Relaxed surfaces of ZrMo2O8 (P-31c)

Miller indices refer to the conventional cell with roughly a = 10.4 Å, c = 12.1 Å. A slab's termination, or an adsorbate's site, needn't be the most stable one. Unless it was free, the lattice is the bulk crystal's, which may come from another functional.

A (0001) slab (12 Mo, 48 O and 6 Zr atoms), relaxed in r2SCAN+rVV10:
66
Lattice="10.1207 0 0 -5.0604 8.7648 0 0 0 27.5484" pbc="T T F"
O 1.043 2.913 7.585
O -3.059 6.405 7.585
O 2.016 8.211 7.585
Mo 1.532 2.92 9.19
Mo -3.298 5.979 9.19
Mo 1.766 8.631 9.19
O 5.927 1.423 9.255
O 3.329 2.92 9.255
O 5.925 4.421 9.255
O 8.423 0.028 9.999
O 0.873 1.457 9.999
O 0.873 4.388 9.988
O -1.697 5.815 9.988
O 0.824 7.327 9.988
O 5.885 7.28 9.999
Zr 5.06 2.922 10.392
Zr 0 0 11.191
Zr 0 5.843 11.183
O 4.192 1.42 11.572
O 6.795 2.92 11.572
O 4.194 4.425 11.572
O 1.734 0.019 12.349
O 9.237 1.493 12.349
O -0.882 4.35 12.342
O 1.734 5.826 12.342
O 4.209 7.253 12.349
O -0.852 7.353 12.342
Mo 3.486 0.192 12.665
Mo 8.212 2.923 12.665
Mo 3.484 5.65 12.665
O 6.425 0.552 13.227
O 2.326 2.925 13.227
O 6.431 5.288 13.227
O 3.696 0.552 14.322
O 7.795 2.925 14.322
O 3.69 5.288 14.322
Mo 6.635 0.192 14.884
Mo 1.909 2.923 14.884
Mo 6.637 5.65 14.884
O 8.386 0.019 15.199
O 0.883 1.493 15.199
O 0.882 4.35 15.207
O -1.734 5.826 15.207
O 5.912 7.253 15.199
O 0.852 7.353 15.207
O 5.929 1.42 15.976
O 3.325 2.92 15.976
O 5.927 4.425 15.976
Zr 0 0 16.358
Zr 0 5.843 16.365
Zr 5.06 2.922 17.156
O 1.698 0.028 17.55
O 9.247 1.457 17.55
O 4.236 7.28 17.55
O -0.873 4.388 17.56
O 1.697 5.815 17.56
O -0.824 7.327 17.56
O 4.194 1.423 18.294
O 6.791 2.92 18.294
O 4.196 4.421 18.294
Mo -1.532 2.92 18.358
Mo 3.298 5.979 18.358
Mo -1.766 8.631 18.358
O -1.043 2.913 19.963
O 3.059 6.405 19.963
O -2.016 8.211 19.963

A (0001) slab (24 Mo, 96 O and 12 Zr atoms), relaxed in r2SCAN+rVV10 with the first 72 atoms held:
132
Lattice="10.1207 0 0 -5.0604 8.7648 0 0 0 38.9425" pbc="T T F"
O 6.693 0.456 13.197
O 2.109 2.74 13.197
O 6.379 5.568 13.197
O 3.428 0.456 14.351
O 8.012 2.74 14.351
O 3.742 5.568 14.351
Mo 6.735 0.148 14.874
Mo 1.821 2.858 14.874
Mo 6.625 5.759 14.874
O 0.865 4.344 15.125
O -1.731 5.844 15.125
O 0.866 7.342 15.125
O 0.81 1.489 15.421
O -4.176 7.319 15.421
O 3.366 8.722 15.421
O 5.874 1.412 15.799
O 3.346 2.971 15.799
O 5.961 4.381 15.799
Zr 0 5.843 16.281
Zr 0 0 16.623
Zr 5.06 2.922 16.965
O -0.9 4.383 17.447
O 1.714 5.793 17.447
O -0.814 7.353 17.447
O 1.694 0.043 17.824
O 9.236 1.446 17.824
O 4.25 7.276 17.824
O 4.194 1.423 18.12
O 6.791 2.921 18.12
O 4.195 4.421 18.12
Mo -1.565 3.006 18.371
Mo 3.24 5.906 18.371
Mo -1.675 8.617 18.371
O 1.319 3.196 18.894
O -2.952 6.024 18.894
O 1.633 8.309 18.894
O -1.319 3.196 20.048
O 2.952 6.024 20.048
O -1.633 8.309 20.048
Mo 1.565 3.006 20.571
Mo -3.24 5.906 20.571
Mo 1.675 8.617 20.571
O 5.926 1.423 20.822
O 3.329 2.921 20.822
O 5.925 4.421 20.822
O 8.426 0.043 21.118
O 0.884 1.446 21.118
O 5.87 7.276 21.118
O 0.9 4.383 21.496
O -1.714 5.793 21.496
O 0.814 7.353 21.496
Zr 5.06 2.922 21.978
Zr 0 0 22.32
Zr 0 5.843 22.662
O 4.246 1.412 23.144
O 6.775 2.971 23.144
O 4.16 4.381 23.144
O -0.81 1.489 23.521
O 4.176 7.319 23.521
O -3.366 8.722 23.521
O -0.865 4.344 23.817
O 1.731 5.844 23.817
O -0.866 7.342 23.817
Mo 3.386 0.148 24.068
Mo 8.3 2.858 24.068
Mo 3.495 5.759 24.068
O 6.693 0.456 24.591
O 2.109 2.74 24.591
O 6.379 5.568 24.591
O 3.428 0.456 25.745
O 8.012 2.74 25.745
O 3.742 5.568 25.745
O 1.214 3.146 7.517
O -2.943 6.141 7.517
O 1.729 8.243 7.517
Mo 1.571 2.995 9.15
Mo -3.252 5.906 9.15
Mo 1.681 8.628 9.15
O 5.866 1.417 9.361
O 3.354 2.977 9.361
O 5.961 4.372 9.361
O 8.422 0.026 9.762
O 0.872 1.458 9.762
O 5.887 7.28 9.762
O 0.85 4.381 10.034
O -1.691 5.838 10.034
O 0.841 7.31 10.034
Zr 5.06 2.922 10.532
Zr 0 0 10.94
Zr 0 5.843 11.238
O 4.217 1.423 11.719
O 6.78 2.941 11.719
O 4.184 4.401 11.719
O -0.803 1.498 12.145
O 4.165 7.321 12.145
O -3.362 8.711 12.145
O -0.889 4.352 12.388
O 1.736 5.819 12.388
O -0.847 7.359 12.388
Mo 3.39 0.155 12.672
Mo 8.292 2.858 12.672
Mo 3.5 5.752 12.672
Mo 6.731 0.155 26.271
Mo 1.829 2.858 26.271
Mo 6.621 5.752 26.271
O 0.889 4.352 26.554
O -1.736 5.819 26.554
O 0.847 7.359 26.554
O 0.803 1.498 26.797
O -4.165 7.321 26.797
O 3.362 8.711 26.797
O 5.904 1.423 27.223
O 3.341 2.941 27.223
O 5.937 4.401 27.223
Zr 0 5.843 27.704
Zr 0 0 28.003
Zr 5.06 2.922 28.41
O -0.85 4.381 28.909
O 1.691 5.838 28.909
O -0.841 7.31 28.909
O 1.699 0.026 29.18
O 9.249 1.458 29.18
O 4.234 7.28 29.18
O 4.255 1.417 29.582
O 6.766 2.977 29.582
O 4.16 4.372 29.582
Mo -1.571 2.995 29.793
Mo 3.252 5.906 29.793
Mo -1.681 8.628 29.793
O -1.214 3.146 31.425
O 2.943 6.141 31.425
O -1.729 8.243 31.425
